Relaxed crystal structures

Mn2BeGa (Fm-3m), relaxed in r2SCAN:
{"group": "Fm-3m", "cell": {"a": 5.867}, "sites": [["Mn", "8c", 0.25, 0.25, 0.25], ["Be", "4a", 0, 0, 0], ["Ga", "4b", 0.5, 0.5, 0.5]]}

Fe2BeGa (I4/mmm), relaxed in r2SCAN:
{"group": "I4/mmm", "cell": {"a": 3.532, "c": 7.324}, "sites": [["Fe", "4d", 0, 0.5, 0.25], ["Be", "2a", 0, 0, 0], ["Ga", "2b", 0, 0, 0.5]]}

Fe2MoGa (Fm-3m), relaxed in r2SCAN:
{"group": "Fm-3m", "cell": {"a": 5.937}, "sites": [["Fe", "8c", 0.25, 0.25, 0.25], ["Mo", "4a", 0, 0, 0], ["Ga", "4b", 0.5, 0.5, 0.5]]}

Fe2TcGa (Fm-3m), relaxed in r2SCAN:
{"group": "Fm-3m", "cell": {"a": 5.926}, "sites": [["Fe", "8c", 0.25, 0.25, 0.25], ["Tc", "4a", 0, 0, 0], ["Ga", "4b", 0.5, 0.5, 0.5]]}

Fe2GaGe (I4/mmm), relaxed in r2SCAN:
{"group": "I4/mmm", "cell": {"a": 3.722, "c": 7.819}, "sites": [["Fe", "4d", 0, 0.5, 0.25], ["Ga", "2a", 0, 0, 0], ["Ge", "2b", 0, 0, 0.5]]}
